Relaxed structures: LuSe2

Superlattices of LuSe2 and ScSe2 were built with (001) interfaces. Each has n planes of Lu and then n of Sc, and n was varied. Each stands free: its atoms and lattice relaxed, so the two kinds of layer share one in-plane lattice. The two pure crystals are given unstrained, in the same structure.

LuSe2 (P4/nmm), relaxed in r2SCAN (VASP):
{"group": "P4/nmm", "origin": 2, "cell": {"a": 4.017, "c": 8.16}, "sites": [["Lu", "2c", 0.25, 0.25, 0.2268], ["Se", "2b", 0.25, 0.75, 0.5], ["Se", "2c", 0.25, 0.25, 0.871]]}

LuSe2 (P4/nmm), relaxed in PBEsol (VASP):
{"group": "P4/nmm", "origin": 2, "cell": {"a": 3.969, "c": 8.076}, "sites": [["Lu", "2c", 0.25, 0.25, 0.2278], ["Se", "2b", 0.25, 0.75, 0.5], ["Se", "2c", 0.25, 0.25, 0.8713]]}

LuScSe4 (P4mm), 1 + 1 superlattice, unstable to distortion according to a learned potential, relaxed in PBEsol (VASP):
{"group": "P4mm", "cell": {"a": 3.927, "c": 7.954}, "sites": [["Lu", "1b", 0.5, 0.5, 0.4511], ["Sc", "1a", 0, 0, 0.9946], ["Se", "1a", 0, 0, 0.348], ["Se", "1b", 0.5, 0.5, 0.093], ["Se", "2c", 0, 0.5, 0.7298]]}

LuScSe4 (P4/nmm), 2 + 2 superlattice, unstable to distortion according to a learned potential, relaxed in PBEsol (VASP):
{"group": "P4/nmm", "origin": 2, "cell": {"a": 3.931, "c": 15.884}, "sites": [["Lu", "2c", 0.25, 0.25, 0.1167], ["Sc", "2c", 0.25, 0.25, 0.6117], ["Se", "2c", 0.25, 0.25, 0.4382], ["Se", "2c", 0.25, 0.25, 0.9343], ["Se", "4f", 0.25, 0.75, 0.2558]]}

LuScSe4 (P4mm), 3 + 3 superlattice, unstable to distortion according to a learned potential, relaxed in r2SCAN (VASP):
{"group": "P4mm", "cell": {"a": 3.982, "c": 24.08}, "sites": [["Lu", "1a", 0, 0, 0.9992], ["Lu", "1b", 0.5, 0.5, 0.1542], ["Lu", "1b", 0.5, 0.5, 0.8129], ["Sc", "1a", 0, 0, 0.3361], ["Sc", "1a", 0, 0, 0.6614], ["Sc", "1b", 0.5, 0.5, 0.4839], ["Se", "1a", 0, 0, 0.1205], ["Se", "1a", 0, 0, 0.4512], ["Se", "1a", 0, 0, 0.7794], ["Se", "1b", 0.5, 0.5, 0.0328], ["Se", "1b", 0.5, 0.5, 0.3687], ["Se", "1b", 0.5, 0.5, 0.694], ["Se", "2c", 0, 0.5, 0.247], ["Se", "2c", 0, 0.5, 0.5728], ["Se", "2c", 0, 0.5, 0.9063]]}

LuScSe4 (P4mm), 3 + 3 superlattice, unstable to distortion according to a learned potential, relaxed in PBEsol (VASP):
{"group": "P4mm", "cell": {"a": 3.931, "c": 23.829}, "sites": [["Lu", "1a", 0, 0, 0.9989], ["Lu", "1b", 0.5, 0.5, 0.1545], ["Lu", "1b", 0.5, 0.5, 0.8132], ["Sc", "1a", 0, 0, 0.3357], ["Sc", "1a", 0, 0, 0.6609], ["Sc", "1b", 0.5, 0.5, 0.4845], ["Se", "1a", 0, 0, 0.1204], ["Se", "1a", 0, 0, 0.4513], ["Se", "1a", 0, 0, 0.779], ["Se", "1b", 0.5, 0.5, 0.0329], ["Se", "1b", 0.5, 0.5, 0.3688], ["Se", "1b", 0.5, 0.5, 0.6938], ["Se", "2c", 0, 0.5, 0.2472], ["Se", "2c", 0, 0.5, 0.5728], ["Se", "2c", 0, 0.5, 0.9062]]}

LuScSe4 (P4/nmm), 4 + 4 superlattice, unstable to distortion according to a learned potential, relaxed in r2SCAN (VASP):
{"group": "P4/nmm", "origin": 2, "cell": {"a": 3.982, "c": 32.089}, "sites": [["Lu", "2c", 0.25, 0.25, 0.4303], ["Lu", "2c", 0.25, 0.25, 0.6857], ["Sc", "2c", 0.25, 0.25, 0.1777], ["Sc", "2c", 0.25, 0.25, 0.9333], ["Se", "2a", 0.25, 0.75, 0], ["Se", "2b", 0.25, 0.75, 0.5], ["Se", "2c", 0.25, 0.25, 0.0913], ["Se", "2c", 0.25, 0.25, 0.3394], ["Se", "2c", 0.25, 0.25, 0.5947], ["Se", "2c", 0.25, 0.25, 0.8468], ["Se", "4f", 0.25, 0.75, 0.2446]]}

LuScSe4 (P4/nmm), 4 + 4 superlattice, unstable to distortion according to a learned potential, relaxed in PBEsol (VASP):
{"group": "P4/nmm", "origin": 2, "cell": {"a": 3.932, "c": 31.767}, "sites": [["Lu", "2c", 0.25, 0.25, 0.4305], ["Lu", "2c", 0.25, 0.25, 0.6863], ["Sc", "2c", 0.25, 0.25, 0.1779], ["Sc", "2c", 0.25, 0.25, 0.9338], ["Se", "2a", 0.25, 0.75, 0], ["Se", "2b", 0.25, 0.75, 0.5], ["Se", "2c", 0.25, 0.25, 0.0912], ["Se", "2c", 0.25, 0.25, 0.3394], ["Se", "2c", 0.25, 0.25, 0.595], ["Se", "2c", 0.25, 0.25, 0.8469], ["Se", "4f", 0.25, 0.75, 0.2443]]}

ScSe2 (P4/nmm), unstable to distortion according to a learned potential, relaxed in r2SCAN (VASP):
{"group": "P4/nmm", "origin": 2, "cell": {"a": 3.937, "c": 7.905}, "sites": [["Sc", "2c", 0.25, 0.25, 0.2271], ["Se", "2b", 0.25, 0.75, 0.5], ["Se", "2c", 0.25, 0.25, 0.8735]]}

ScSe2 (P4/nmm), unstable to distortion according to a learned potential, relaxed in PBEsol (VASP):
{"group": "P4/nmm", "origin": 2, "cell": {"a": 3.884, "c": 7.824}, "sites": [["Sc", "2c", 0.25, 0.25, 0.2281], ["Se", "2b", 0.25, 0.75, 0.5], ["Se", "2c", 0.25, 0.25, 0.8736]]}
